Relaxed structures: amorphous SiO2/HfO2 with an oxide layer of 75% Mg and 25% Po

Each slab has the added oxide between SiO2 below and HfO2 above. Learned potentials melted, quenched and relaxed it. DFT then relaxed only its middle, for up to 12 steps.

A slab (Hf24Mg6O106Po2Si24), relaxed in r2SCAN:
162
Lattice="10.5 0 0 0 10.5 0 0 0 29" pbc="T T F"
O 4.413 2.258 5.492
O 3.94 5.146 5.543
O 2.058 3.404 5.681
O 4.41 7.723 5.797
O 5.436 10.142 5.884
O 2.868 0.084 5.953
Si 3.628 3.621 6.027
O 1.858 6.798 5.952
O 9.622 7.086 6.001
Si 4.308 0.776 6.241
O 0.536 1.276 6.19
O 7.02 7.79 6.158
Si 3.434 6.524 6.279
Si 5.616 8.594 6.448
O 0.703 9.109 6.371
O 10.113 3.799 6.522
Si 0.883 2.815 6.611
O 7.891 5.193 6.631
Si 0.564 7.515 6.629
Si 1.424 10.497 6.69
Si 8.194 6.815 6.752
O 8.135 2.381 7.343
Si 8.693 3.921 7.295
O 3.928 3.719 7.615
O 4.317 1.161 7.833
O 3.536 6.479 7.888
O 1.507 2.741 8.127
O 5.439 8.671 8.065
O 0.491 7.145 8.225
O 1.609 0.13 8.312
O 8.406 7.182 8.333
O 6.822 0.281 8.361
Si 7.302 1.797 8.627
Si 4.563 2.6 8.57
O 6.127 2.892 8.668
O 8.848 4.271 8.856
Si 1.221 1.483 9.114
Si 6.03 9.64 9.215
Si 9.74 7.282 9.271
O 10.168 1.476 9.55
Si 3.529 6.396 9.516
O 5.011 5.757 10.029
O 4.059 2.858 10.059
O 2.327 5.493 10.056
O 3.439 7.868 10.106
O 4.818 10.332 10.084
O 7.827 1.834 10.171
O 10.18 8.53 10.209
Si 8.764 4.728 10.349
O 6.96 8.932 10.35
O 9.652 6.072 10.419
O 1.965 1.522 10.529
Si 9.292 1.931 10.832
Mg 1.772 8.234 10.903
O 7.329 4.902 11.021
O 9.524 3.541 11.226
Si 3.179 2.312 11.261
Si 5.89 5.641 11.345
Mg 9.363 9.512 11.65
Si 4.185 10.179 11.581
Mg 1.586 5.151 11.715
O 2.716 9.623 11.943
Si 6.634 8.615 11.965
O 9.475 0.988 12.102
O 4.03 1.248 12.146
O 6.317 7.021 12.072
O 2.536 3.45 12.203
O 1.261 6.972 12.424
O 5.214 4.718 12.514
O 5.309 9.413 12.458
O 7.91 9.058 12.777
O 0.184 9.207 13.238
O 0.553 4.391 13.429
O 9.361 6.789 13.625
Si 0.336 7.603 13.568
Po 9.135 4.805 13.663
Mg 2.13 10.052 13.73
Mg 9.951 0.504 13.981
O 1.296 1.29 14.112
Si 5.191 4.447 14.11
Hf 2.039 3.078 14.208
O 3.973 3.519 14.572
O 6.635 3.778 14.569
O 5.102 5.942 14.856
O 0.859 7.481 15.091
O 3.096 9.573 15.339
O 8.943 1.666 15.561
O 9.035 4.58 15.688
O 1.379 3.735 15.93
O 10.142 9.912 16.011
Po 6.44 6.687 16.198
Hf 7.451 3.109 16.286
O 5.954 8.86 16.279
Si 9.731 0.801 16.737
Hf 0.135 8.079 16.822
Hf 3.825 8.872 16.862
Hf 0.124 4.247 17.237
O 6.394 4.733 17.164
O 8.722 7.346 17.218
O 6.38 1.734 17.319
O 0.504 1.528 17.407
O 0.699 6.131 17.492
O 4.934 6.906 17.632
Hf 6.677 10.11 17.711
O 2.14 8.231 17.825
O 8.579 0.451 17.861
O 8.786 3.307 17.894
O 4.665 10.286 18.085
O 3.962 3.335 18.51
O 1.039 3.783 18.936
Hf 5.237 4.816 18.859
O 10.352 8.393 18.956
O 6.99 8.663 19.029
Hf 4.867 1.742 19.162
Hf 1.295 1.922 19.257
Hf 8.162 2.054 19.334
Hf 1.424 6.845 19.25
Hf 8.639 7.412 19.255
O 6.392 3.292 19.523
Mg 5.361 7.682 19.559
O 6.659 0.705 19.726
O 3.282 6.097 19.717
O 3.05 1.002 19.772
O 10.056 6.021 19.835
O 6.606 6.119 19.769
O 10.029 1.22 19.857
O 1.369 2.078 21.416
O 4.87 2.076 21.414
O 8.371 2.076 21.414
O 1.369 7.329 21.423
O 4.869 7.327 21.418
O 8.374 7.325 21.421
O 1.372 4.803 21.616
O 4.87 4.802 21.614
O 8.373 4.801 21.614
O 8.376 10.049 21.613
O 1.372 10.051 21.613
O 4.872 10.05 21.611
Hf 3.122 0.665 21.899
Hf 6.624 0.664 21.898
Hf 10.123 0.665 21.9
Hf 3.121 5.917 21.906
Hf 6.623 5.914 21.905
Hf 10.122 5.917 21.907
Hf 1.371 3.329 23.002
Hf 4.871 3.327 23
Hf 8.372 3.327 23
Hf 1.372 8.581 23.006
Hf 4.872 8.58 23.002
Hf 8.374 8.579 23.004
O 3.124 2.034 23.369
O 6.622 2.035 23.367
O 10.119 2.033 23.372
O 3.12 4.475 23.429
O 6.622 4.475 23.427
O 10.122 4.474 23.43
O 3.127 7.286 23.378
O 6.619 7.286 23.373
O 10.12 7.284 23.382
O 3.121 9.727 23.426
O 6.624 9.727 23.425
O 10.124 9.726 23.429

A slab (Hf24Mg6O106Po2Si24), relaxed in r2SCAN:
162
Lattice="10.5 0 0 0 10.5 0 0 0 29" pbc="T T F"
O 0.461 9.756 5.426
O 0.655 1.933 5.531
O 9.621 7.134 5.621
O 3.019 0.403 5.858
O 9.746 4.379 5.925
Si 1.363 0.512 6.035
Si 9.87 8.713 6.119
O 8.379 9.39 6.109
Si 10.28 2.947 6.516
O 5.738 10.232 6.538
Si 9.252 5.818 6.569
Si 4.124 10.233 6.916
O 7.651 5.815 6.974
O 3.642 8.702 6.976
O 8.962 2.128 7.054
O 4.944 6.432 7.052
Si 7.14 9.61 7.166
O 2.16 6.698 7.515
O 0.056 8.493 7.572
O 1.25 0.537 7.651
Si 3.674 7.267 7.687
O 0.745 3.134 7.831
Si 6.43 6.566 7.767
O 6.796 8.162 7.83
O 10.139 5.967 7.925
Si 0.728 7.141 8.168
O 7.773 0.113 8.28
O 4.055 0.388 8.409
Si 8.644 1.46 8.506
Si 0.999 1.764 8.688
O 10.059 1.323 9.297
O 6.143 5.999 9.288
O 3.961 7.389 9.282
O 7.738 2.324 9.545
O 2.207 1.744 9.731
O 1.005 7.436 9.73
Si 3.263 0.498 9.838
Si 5.098 6.765 10.224
O 2.507 9.604 10.204
O 6.076 3.782 10.783
Si 1.395 8.585 10.806
O 4.237 0.905 11.04
Si 7.32 2.748 11.053
O 4.315 5.63 11.113
O 5.905 7.801 11.099
O 0.154 9.442 11.287
O 8.129 9.138 11.691
Si 5.336 4.586 11.944
O 6.553 1.615 12
O 8.354 3.464 12.035
O 9.157 0.979 12.065
Mg 2.62 5.744 12.119
O 1.933 7.683 12.072
Si 6.702 8.649 12.221
Si 5.204 0.799 12.327
O 1.601 4.194 12.337
Si 9.459 9.914 12.258
O 5.587 9.77 12.566
O 4.352 3.662 12.801
O 6.201 5.486 12.909
Mg 8.082 5.056 13.098
O 9.587 6.168 13.212
O 6.975 7.842 13.58
O 4.447 1.289 13.718
Si 1.351 3.492 13.708
O 3.529 6.767 13.686
Si 2.284 7.795 13.739
O 9.825 9.813 13.848
O 0.547 2.084 13.908
Po 8.707 1.783 13.974
Si 4.219 2.854 14.205
O 2.478 9.298 14.201
Mg 5.368 6.872 14.298
O 7.199 0.37 14.645
O 2.709 3.215 14.646
Si 10.347 6.055 14.576
O 1.132 7.064 14.61
Mg 0.964 0.161 14.746
O 7.802 3.982 14.794
O 0.472 4.476 14.753
O 5.338 3.215 15.307
Po 7.421 9.031 15.42
O 5.451 8.737 15.464
Mg 3.841 9.96 15.525
Si 6.542 4.278 15.743
O 5.875 5.774 15.798
O 9.595 1.417 15.94
O 9.432 6.273 15.89
O 2.356 0.715 15.998
Mg 0.366 3.066 16.177
O 6.949 4.268 17.337
O 7.425 9.863 17.481
O 0.679 4.733 17.587
O 4.157 10.003 17.601
O 0.507 10.09 17.729
O 0.617 2.12 17.839
O 3.932 4.768 17.757
O 7.553 7.057 17.819
O 0.657 7.305 17.849
O 3.975 7.257 17.758
O 7.503 1.838 17.899
O 4.127 1.989 17.885
Hf 9.476 6.148 17.875
Hf 2.339 0.762 17.965
Hf 9.348 0.818 17.983
Hf 5.663 5.975 17.969
Hf 5.777 0.739 18.197
Hf 2.317 5.996 18.188
O 9.155 4.541 19.115
Hf 7.468 3.369 19.236
Hf 4.057 8.65 19.246
Hf 4.019 3.423 19.3
Hf 0.543 3.461 19.328
Hf 7.543 8.555 19.251
Hf 0.534 8.747 19.272
O 2.347 9.792 19.434
O 9.181 9.811 19.404
O 5.809 4.597 19.509
O 2.248 4.617 19.646
O 5.837 9.81 19.564
O 2.282 2.091 19.727
O 9.345 2.061 19.706
O 5.761 7.292 19.674
O 9.329 7.307 19.69
O 5.787 2.051 19.779
O 2.34 7.297 19.767
O 0.546 3.204 21.405
O 4.043 3.206 21.402
O 7.545 3.207 21.402
O 0.548 8.457 21.398
O 4.046 8.456 21.4
O 7.548 8.457 21.399
O 0.545 0.677 21.599
O 4.045 0.679 21.595
O 7.547 0.681 21.597
O 0.542 5.929 21.599
O 4.046 5.929 21.598
O 7.543 5.929 21.597
Hf 2.295 1.793 21.886
Hf 5.796 1.793 21.884
Hf 9.297 1.794 21.888
Hf 2.294 7.043 21.883
Hf 5.795 7.044 21.884
Hf 9.293 7.043 21.885
Hf 0.544 4.457 22.989
Hf 4.045 4.456 22.987
Hf 7.543 4.457 22.987
Hf 0.545 9.704 22.986
Hf 4.045 9.707 22.985
Hf 7.546 9.707 22.985
O 2.296 0.352 23.412
O 5.794 0.353 23.409
O 9.294 0.353 23.414
O 2.295 3.161 23.359
O 5.794 3.16 23.357
O 9.296 3.162 23.36
O 2.295 5.602 23.41
O 5.794 5.603 23.411
O 9.291 5.602 23.413
O 2.294 8.411 23.354
O 5.797 8.412 23.355
O 9.295 8.412 23.356

A slab (Hf24Mg6O106Po2Si24), relaxed in r2SCAN:
162
Lattice="10.5 0 0 0 10.5 0 0 0 29" pbc="T T F"
O 3.448 8.718 5.408
O 6.03 9.548 5.538
O 0.634 7.739 5.563
O 8.596 8.468 5.896
O 4.009 0.845 6.004
Si 2.166 7.961 6.134
Si 4.506 9.771 6.119
O 7.993 0.663 6.169
O 9.42 3.087 6.288
Si 7.485 9.611 6.31
O 9.349 5.873 6.379
O 2.666 6.396 6.36
O 3.148 3.468 6.471
Si 9.773 7.464 6.452
O 10.472 0.589 6.554
Si 9.185 1.55 6.847
Si 3.411 1.947 7.067
Si 9.834 4.478 7.093
Si 2.521 4.906 7.068
O 0.948 4.583 7.242
O 1.863 9.152 7.248
Si 1.078 0.036 7.609
O 2.069 1.305 7.725
O 4.611 9.432 7.717
O 7.209 9.273 7.873
O 10.144 7.732 8.029
O 8.902 1.745 8.447
O 4.399 2.02 8.364
O 3.348 5.159 8.425
O 6.8 3.25 8.619
O 9.188 4.302 8.581
Si 5.838 8.989 8.671
O 0.243 10.16 8.949
Si 8.324 3.069 9.108
O 5.655 7.423 9.06
Si 5.485 2.666 9.36
Si 10.177 8.653 9.368
Si 3.454 4.699 9.979
O 8.778 8.61 10.116
O 5.848 9.71 10.149
O 4.861 3.885 10.171
O 0.781 7.814 10.256
O 6.058 1.677 10.485
Si 5.13 7.208 10.622
O 8.556 2.984 10.685
O 2.27 3.99 10.695
O 4.019 6.017 10.79
Mg 8.261 7.106 11.122
Si 5.776 0.348 11.33
O 6.397 6.666 11.493
O 4.263 8.285 11.519
Si 0.516 7.706 11.859
Si 9.365 2.74 12.021
O 4.329 0.527 12.064
O 0.357 9.3 12.227
O 9.723 6.891 12.323
O 9.735 1.169 12.372
O 0.13 3.623 12.435
O 6.889 0.245 12.535
Mg 2.135 3.35 12.509
Mg 5.151 5.306 12.457
O 1.901 7.139 12.509
O 1.846 0.999 12.749
Si 3.326 7.84 12.813
Si 0.41 0.194 12.947
O 4.128 3.597 13.048
O 8.366 3.195 13.235
Si 3.281 0.309 13.268
O 2.926 9.255 13.516
O 4.22 6.778 13.649
Mg 7.559 1.703 14.1
O 6.002 4.888 14.239
Po 7.129 9.164 14.152
Si 4.985 3.621 14.421
Hf 9.973 3.648 14.517
O 5.266 9.631 14.503
O 0.13 10.371 14.519
O 1.442 3.303 14.55
O 3.541 1.073 14.692
O 5.865 2.316 14.834
O 6.699 7.398 15.038
O 9.194 2.169 15.546
O 7.357 0.269 15.573
O 4.002 4.213 15.622
Hf 4.921 6.216 15.573
O 9.341 5.035 15.743
Hf 5.219 0.627 15.952
Si 0.666 10.066 16.026
Hf 2.451 2.545 16.072
Mg 7.914 6.333 16.078
O 1.27 8.574 16.198
O 3.511 7.297 16.345
O 1.597 0.765 16.521
O 9.842 10.059 17.005
O 4.202 2.037 17.105
O 6.271 5.955 17.094
Si 2.256 7.763 17.231
Hf 8.577 1.259 17.262
O 9.333 7.098 17.271
O 1.283 3.358 17.415
O 5.425 9.941 17.493
O 1.539 6.313 17.803
O 6.898 2.258 17.928
Po 10.038 5.197 17.864
O 9.402 2.61 18.54
O 2.519 8.57 18.566
Hf 9.264 8.661 18.563
O 4.19 6.053 18.781
O 8.078 10.4 18.768
O 7.479 7.899 18.915
Hf 4.402 2.442 19.045
O 8.113 4.995 18.986
Hf 6.162 6.217 19.096
Hf 6.239 9.609 19.243
O 2.804 1.31 19.291
Hf 1.156 2.551 19.328
Hf 7.626 3.142 19.523
O 2.964 3.849 19.503
Hf 2.495 5.765 19.555
Mg 1.924 10.047 19.606
O 5.752 4.126 19.753
O 0.473 4.521 19.826
O 0.006 7.991 19.844
O 0.329 0.815 19.875
O 5.506 0.973 19.898
O 5.306 7.955 19.93
O 1.531 2.661 21.486
O 6.781 2.651 21.487
O 1.533 6.149 21.48
O 6.782 6.153 21.484
O 6.784 9.647 21.486
O 1.533 9.652 21.485
O 4.256 2.651 21.679
O 9.504 2.656 21.677
O 4.258 6.15 21.677
O 9.507 6.153 21.674
O 4.257 9.65 21.677
O 9.509 9.656 21.679
Hf 0.121 0.906 21.969
Hf 5.372 0.9 21.97
Hf 0.124 4.404 21.967
Hf 5.372 4.402 21.969
Hf 0.124 7.902 21.965
Hf 5.376 7.9 21.97
Hf 2.787 2.652 23.068
Hf 8.038 2.653 23.07
Hf 2.788 6.15 23.065
Hf 8.041 6.151 23.067
Hf 2.789 9.649 23.067
Hf 8.039 9.651 23.068
O 1.495 0.908 23.439
O 6.744 0.901 23.44
O 1.496 4.408 23.442
O 6.747 4.405 23.44
O 1.497 7.901 23.436
O 6.748 7.902 23.443
O 3.935 0.899 23.492
O 9.185 0.904 23.495
O 3.938 4.401 23.493
O 9.188 4.403 23.492
O 3.937 7.9 23.493
O 9.189 7.901 23.489

A slab (Hf24Mg6O106Po2Si24), relaxed in r2SCAN:
162
Lattice="10.5 0 0 0 10.5 0 0 0 28" pbc="T T F"
O 0.962 0.732 5.21
O 6.463 9.793 5.157
O 8.982 10.395 5.218
O 3.79 0.089 5.439
O 8.366 7.775 5.395
O 9.45 2.54 5.459
O 7.145 3.904 5.538
Si 7.912 9.303 5.736
Si 9.97 1.032 5.818
O 9.337 5.275 5.768
O 4.889 5.607 5.841
O 4.597 8.189 5.885
Si 5.062 9.721 5.995
Si 2.286 0.317 6.074
O 4.737 3.018 6.081
Si 8.681 3.822 6.106
Si 5.747 4.28 6.273
Si 9.066 6.73 6.45
Si 4.341 6.861 6.746
O 0.046 7.358 6.78
O 1.889 9.407 6.786
O 2.49 1.681 6.948
O 2.732 6.909 7.091
Si 3.699 2.698 7.271
Si 1.471 7.931 7.344
O 9.979 0.842 7.434
O 7.829 9.237 7.37
O 5.452 10.163 7.534
O 8.748 3.639 7.726
O 8.011 6.479 7.709
O 3.157 4.156 7.811
O 6.177 4.528 7.823
O 5.326 6.929 8.056
O 0.675 4.201 8.45
Si 6.609 5.971 8.43
Si 6.807 9.943 8.424
O 4.516 2.015 8.49
O 7.648 0.841 8.646
Si 9.266 0.803 8.884
Si 9.714 3.701 9.048
Si 2.131 4.399 9.036
O 1.433 8.109 8.956
Si 4.784 0.846 9.616
O 9.809 2.162 9.654
O 2.362 5.832 9.708
O 5.857 9.994 9.762
O 9.652 10.112 9.85
O 3.308 0.232 10.011
O 6.838 6.149 10.04
O 2.352 3.338 10.226
O 9.197 4.611 10.217
Si 1.655 7.192 10.274
O 5.304 1.668 10.936
Mg 9.006 6.333 10.899
O 0.27 7.137 11.083
Mg 10.459 0.356 11.376
Po 5.074 5.897 11.425
O 2.778 7.576 11.432
Si 2.957 0.232 11.598
Si 2.499 3.313 11.829
O 1.607 9.86 11.91
O 2.499 1.704 12.108
O 6.923 0.079 12.312
Si 5.508 0.851 12.341
O 3.797 4.173 12.293
O 4.27 10.265 12.409
O 6.168 4.624 12.504
O 1.236 3.881 12.685
O 8.646 6.108 12.807
O 5.451 7.293 12.767
O 9.565 0.247 13.045
Mg 7.941 4.365 13.136
Po 1.568 8.126 13.15
Si 8.063 10.245 13.385
O 8.199 8.63 13.489
O 5.356 1.833 13.569
Si 8.478 7.117 14.045
Hf 5.022 3.72 14.167
Si 1.351 3.507 14.309
O 3.252 8.332 14.299
O 0.527 2.174 14.529
O 1.048 9.576 14.605
O 7.838 0.638 14.725
O 2.946 3.393 14.659
O 7.127 3.576 14.652
Hf 5.154 7.494 14.777
O 4.56 5.613 14.97
O 7.207 6.774 15.02
O 9.727 7.102 15.073
Hf 10.119 0.523 15.242
O 0.88 4.806 15.183
Mg 2.811 5.295 15.736
O 6.203 8.926 15.758
Hf 7.094 2.078 16.02
O 5.16 2.823 16.12
Hf 2.302 9.222 16.22
O 9.183 2.029 16.434
O 1.813 7.107 16.385
O 9.152 9.614 16.37
O 3.732 0.183 16.695
Hf 8.036 8.092 16.676
O 1.005 0.364 16.751
Hf 0.105 6.01 16.775
O 4.102 7.955 16.78
O 2.859 4.033 17.213
Hf 3.664 2.15 17.326
O 6.556 0.783 17.517
Hf 5.378 9.56 17.533
O 8.985 6.623 17.604
Si 9.247 2.926 17.795
O 7.671 3.392 17.753
O 10.381 4.084 17.789
O 1.859 9.028 18.242
O 7.087 8.8 18.258
Hf 3.022 7.31 18.536
O 1.906 2.08 18.63
O 1.256 6.04 18.594
Mg 8.11 0.009 18.668
Hf 0.891 0.191 18.775
Hf 1.873 4.143 18.875
O 9.558 1.864 18.99
O 4.654 2.386 18.983
Mg 6.265 3.564 19.076
O 3.918 5.599 19.093
O 4.294 8.924 19.107
O 9.785 9.566 19.082
O 2.846 0.406 20.697
O 8.099 0.412 20.682
O 2.847 3.895 20.703
O 8.099 3.908 20.683
O 2.849 7.394 20.696
O 8.101 7.405 20.68
O 0.124 0.408 20.892
O 5.37 0.408 20.88
O 0.125 3.906 20.895
O 5.372 3.906 20.886
O 0.127 7.408 20.887
O 5.373 7.404 20.876
Hf 4.252 2.156 21.182
Hf 9.508 2.158 21.174
Hf 4.254 5.654 21.181
Hf 9.51 5.658 21.17
Hf 4.256 9.154 21.174
Hf 9.511 9.157 21.171
Hf 1.592 0.404 22.283
Hf 6.84 0.408 22.265
Hf 1.59 3.903 22.287
Hf 6.843 3.908 22.267
Hf 1.591 7.403 22.281
Hf 6.843 7.407 22.262
O 8.13 2.161 22.639
O 8.131 5.661 22.634
O 2.883 9.149 22.644
O 8.13 9.158 22.632
O 2.883 2.148 22.66
O 0.44 2.155 22.711
O 5.691 2.157 22.702
O 0.439 5.658 22.707
O 2.882 5.652 22.655
O 5.692 5.661 22.702
O 0.44 9.155 22.709
O 5.692 9.157 22.695

A slab (Hf24Mg6O106Po2Si24), relaxed in r2SCAN:
162
Lattice="10.5 0 0 0 10.5 0 0 0 29" pbc="T T F"
O 3.967 4.629 5.429
O 3.258 1.998 5.664
O 1.226 3.705 5.72
O 4.621 7.228 5.762
Si 2.859 3.557 6.024
O 6.643 5.344 6.092
Si 5.016 5.669 6.176
O 6.356 9.007 6.426
O 9.648 1.973 6.492
O 9.304 4.615 6.472
O 8.404 7.239 6.53
O 3.869 9.921 6.481
Si 10.417 3.417 6.702
Si 4.815 8.59 6.696
O 8.76 9.915 6.653
Si 3.644 0.997 6.911
Si 8.084 5.656 6.857
Si 7.81 8.662 7.058
Si 8.967 0.831 7.441
O 5.014 1.647 7.499
O 2.965 3.715 7.635
O 4.716 5.544 7.754
O 7.546 1.38 7.999
O 2.458 1.23 8.053
O 0.539 3.223 8.221
O 4.599 8.04 8.225
O 2.336 6.853 8.409
O 8.011 5.58 8.485
Si 6.07 1.26 8.646
Si 2.073 2.758 8.587
O 9.85 0.458 8.735
Si 3.93 6.607 8.651
O 7.625 8.585 8.691
O 5.637 10.237 9.015
O 10.43 6.488 9.209
O 0.984 8.976 9.301
Si 1.22 7.376 9.47
Si 9.027 5.858 9.728
O 5.957 2.212 9.931
Si 0.041 10.128 9.899
O 2.249 2.755 10.176
O 4.13 6.307 10.229
Si 8.072 8.512 10.237
O 9.429 4.594 10.596
O 8.27 6.982 10.632
O 9.345 9.384 10.687
O 0.967 0.514 10.839
Po 4.69 9.532 10.815
O 1.755 7.133 10.977
O 6.909 9.185 11.218
O 3.602 0.786 11.319
Si 2.099 1.56 11.28
Si 6.057 2.909 11.389
O 7.046 4.15 11.379
Si 3.177 6.62 11.556
O 4.565 3.471 11.759
Si 8.621 4.115 11.944
O 3.947 7.888 12.234
O 9.067 2.668 12.364
O 2.909 5.297 12.454
O 6.34 1.862 12.586
O 1.67 2.192 12.69
O 5.423 9.875 12.919
O 8.551 5.265 13.049
Si 7 9.191 12.963
Mg 4.552 1.305 13.138
Si 3.99 4.228 13.08
O 6.978 7.71 13.393
Mg 8.093 1.675 13.667
O 7.991 10.171 13.718
O 3.067 0.161 13.873
O 4.976 5.158 13.941
Mg 6.813 5.904 13.961
O 10.207 7.96 14.032
O 3.634 2.987 14.111
Hf 4.103 8.877 14.427
Mg 9.406 6.163 14.469
O 2.595 7.536 14.491
O 10.198 0.978 14.705
Po 1.92 1.67 14.666
Si 1.023 7.646 14.928
Mg 9.477 9.523 15.135
O 0.743 6.057 15.285
O 8.221 2.644 15.43
O 5.148 7.489 15.353
O 0.395 3.268 15.594
O 7.894 5.568 15.591
Si 9.711 2.146 15.811
Hf 4.033 5.958 15.798
O 0.938 8.871 15.995
O 4.311 9.843 16.084
O 2.785 4.53 16.662
O 5.434 4.9 16.697
Hf 0.751 4.847 16.938
Hf 7.516 4.243 16.951
O 8.901 8.917 17.014
O 9.826 1.415 17.207
O 2.998 1.97 17.412
O 3.174 7.099 17.355
O 6.155 2.614 17.609
O 10.286 6.693 17.564
O 9.473 4.184 17.705
Hf 4.292 3.49 17.824
Hf 4.358 8.852 17.83
O 6.333 8.187 17.927
Hf 0.543 8.661 18.015
Si 7.821 8.799 18.229
O 2.388 9.656 18.274
O 7.531 5.349 18.685
O 7.624 10.339 18.796
O 1.146 5.014 18.935
O 4.724 10.463 18.951
Hf 2.777 0.96 19.098
O 4.302 5 19.139
Hf 9.46 5.883 19.149
Hf 6.277 1.288 19.174
Hf 9.715 1.302 19.169
Hf 2.743 6.256 19.25
O 10.332 9.995 19.164
Mg 5.937 6.357 19.261
O 8.395 7.763 19.427
O 1.032 2.06 19.601
O 4.412 2.361 19.621
O 1.092 7.564 19.646
O 4.341 7.638 19.647
O 7.993 2.339 19.681
O 2.732 1.16 21.291
O 6.229 1.162 21.289
O 9.728 1.16 21.286
O 2.732 6.41 21.289
O 6.225 6.411 21.291
O 9.73 6.409 21.286
O 2.733 3.687 21.482
O 6.227 3.688 21.483
O 9.732 3.685 21.481
O 2.733 8.937 21.482
O 6.228 8.938 21.481
O 9.73 8.937 21.481
Hf 0.982 2.571 21.769
Hf 4.48 2.57 21.773
Hf 7.979 2.571 21.771
Hf 0.98 7.822 21.768
Hf 4.481 7.82 21.772
Hf 7.979 7.822 21.77
Hf 2.732 5.157 22.873
Hf 6.229 5.156 22.875
Hf 9.731 5.157 22.87
Hf 2.733 10.406 22.873
Hf 6.231 10.407 22.873
Hf 9.731 10.409 22.871
O 0.977 1.202 23.243
O 4.484 1.201 23.249
O 7.982 1.201 23.246
O 4.48 6.45 23.247
O 7.982 6.448 23.241
O 0.977 6.451 23.239
O 0.983 4.009 23.296
O 4.479 4.006 23.304
O 7.98 4.007 23.297
O 0.983 9.261 23.294
O 4.481 9.258 23.3
O 7.979 9.259 23.297

A slab (Hf24Mg6O106Po2Si24), relaxed in r2SCAN:
162
Lattice="10.5 0 0 0 10.5 0 0 0 29" pbc="T T F"
O 2.502 4.258 5.39
O 5.231 5.897 5.612
O 10.445 3.09 5.808
Si 3.899 4.96 6.04
O 7.493 2.953 6.234
O 7.966 6.501 6.269
Si 1.437 3.488 6.403
O 4.702 3.563 6.367
Si 9.06 3.06 6.749
Si 6.396 6.218 6.756
O 0.376 6.528 6.782
O 3.147 6.063 7.012
O 2.119 2.193 7.067
Si 6.14 3.351 7.116
Si 9.309 6.097 7.152
O 9.16 4.525 7.393
O 5.918 7.503 7.612
O 6.425 4.864 7.693
Si 1.668 5.991 7.702
O 9.197 1.808 7.782
O 1.319 4.409 7.763
O 5.834 2.175 8.186
O 3.481 0.656 8.432
O 5.696 10.062 8.35
Si 2.323 1.757 8.62
O 9.209 6.753 8.6
Si 6.169 8.598 8.771
Si 5.029 0.92 8.85
O 7.749 8.847 8.963
O 0.892 1.212 9.141
O 1.892 6.64 9.182
Si 9.854 1.72 9.265
O 2.96 2.871 9.619
Si 8.644 7.705 9.763
O 9.929 3.195 9.972
O 9.036 0.714 10.2
O 5.475 8.242 10.22
O 5.351 1.029 10.447
Si 1.793 6.262 10.734
O 9.546 8.66 10.701
O 8.021 6.596 10.757
O 3.053 5.153 10.887
Si 2.867 3.543 11.087
O 0.424 5.446 11.081
Mg 4.514 6.646 11.263
Si 10.494 3.868 11.363
O 2.441 7.518 11.423
Si 9.165 10.11 11.391
Mg 5.907 9.839 11.557
O 6.054 5.22 11.688
Po 6.056 2.764 11.754
O 1.453 3.189 11.77
O 4.093 3.112 12.047
Si 7.298 6.186 12.132
O 7.768 10.236 12.223
O 10.45 10.372 12.338
O 9.352 3.611 12.476
O 6.747 7.612 12.742
O 5.532 1.224 12.929
O 4.328 6.964 13.221
Mg 2.672 8.008 13.236
O 8.195 5.565 13.29
O 5.082 9.452 13.419
Si 5.497 7.906 13.746
O 7.251 2.97 13.778
O 2.292 9.967 13.784
O 1.012 7.17 13.891
Si 8.564 4.101 13.968
Mg 7.145 0.532 14.09
Po 0.277 9.678 14.219
Hf 4.038 0.751 14.327
O 10.122 1.017 14.731
O 9.779 3.521 14.946
O 3.038 2.367 14.968
O 2.278 4.99 15.068
Si 1.553 6.475 15.244
O 5.958 7.773 15.281
O 7.84 9.754 15.45
O 5.613 1.327 15.461
O 7.693 4.615 15.523
O 2.865 7.582 15.463
Si 9.737 2.156 15.818
Si 3.017 3.752 15.827
Hf 6.447 3.103 15.973
O 4.033 9.959 15.962
Si 7.219 8.402 16.076
O 4.602 4.16 16.151
O 8.172 1.865 16.326
Si 2.794 8.942 16.285
O 1.434 9.819 16.287
O 8.329 7.308 16.401
O 0.62 6.557 16.497
O 0.06 1.899 17.197
O 2.415 3.591 17.351
Hf 8.106 5.555 17.403
O 6.55 9.103 17.513
O 6.622 3.981 17.766
O 9.771 4.521 17.77
O 6.236 6.515 17.764
Hf 8.024 0.276 17.918
O 3.122 8.799 17.868
O 9.807 9.739 17.903
Hf 4.733 10.428 17.941
Mg 1.086 5.389 17.96
O 2.991 6.061 18.024
Hf 4.776 5.249 18.141
Hf 1.091 0.283 18.176
O 3.128 1.055 18.303
O 6.144 1.232 18.262
O 8.342 6.93 19.098
O 8.515 1.644 19.168
Hf 9.861 3.139 19.243
Hf 2.668 2.858 19.274
O 0.894 6.916 19.309
Hf 6.454 7.88 19.32
Hf 9.872 8.204 19.312
Mg 6.761 2.816 19.425
Hf 2.817 7.544 19.401
O 0.981 1.706 19.556
O 4.518 3.848 19.586
O 1.211 4.216 19.71
O 4.725 6.739 19.712
O 1.197 9.433 19.714
O 4.884 9.431 19.663
O 8.009 9.439 19.703
O 8.22 4.179 19.834
O 2.909 2.995 21.39
O 6.411 2.997 21.389
O 9.911 2.995 21.389
O 2.91 8.245 21.392
O 6.414 8.246 21.392
O 9.912 8.245 21.391
O 2.914 0.271 21.586
O 6.415 0.272 21.583
O 9.915 0.271 21.585
O 2.916 5.521 21.586
O 6.416 5.524 21.583
O 9.917 5.522 21.586
Hf 1.165 4.407 21.875
Hf 4.666 4.408 21.873
Hf 8.165 4.409 21.873
Hf 1.164 9.657 21.877
Hf 4.665 9.659 21.875
Hf 8.165 9.658 21.876
Hf 2.916 1.744 22.974
Hf 6.416 1.744 22.972
Hf 9.915 1.744 22.973
Hf 2.917 6.991 22.976
Hf 6.417 6.993 22.975
Hf 9.917 6.993 22.976
O 1.161 3.037 23.348
O 4.662 3.038 23.345
O 8.162 3.038 23.345
O 4.663 8.287 23.347
O 8.165 8.288 23.349
O 1.166 0.595 23.4
O 4.667 0.596 23.398
O 8.165 0.596 23.399
O 1.168 5.845 23.401
O 4.668 5.846 23.399
O 8.166 5.846 23.399
O 1.162 8.286 23.351
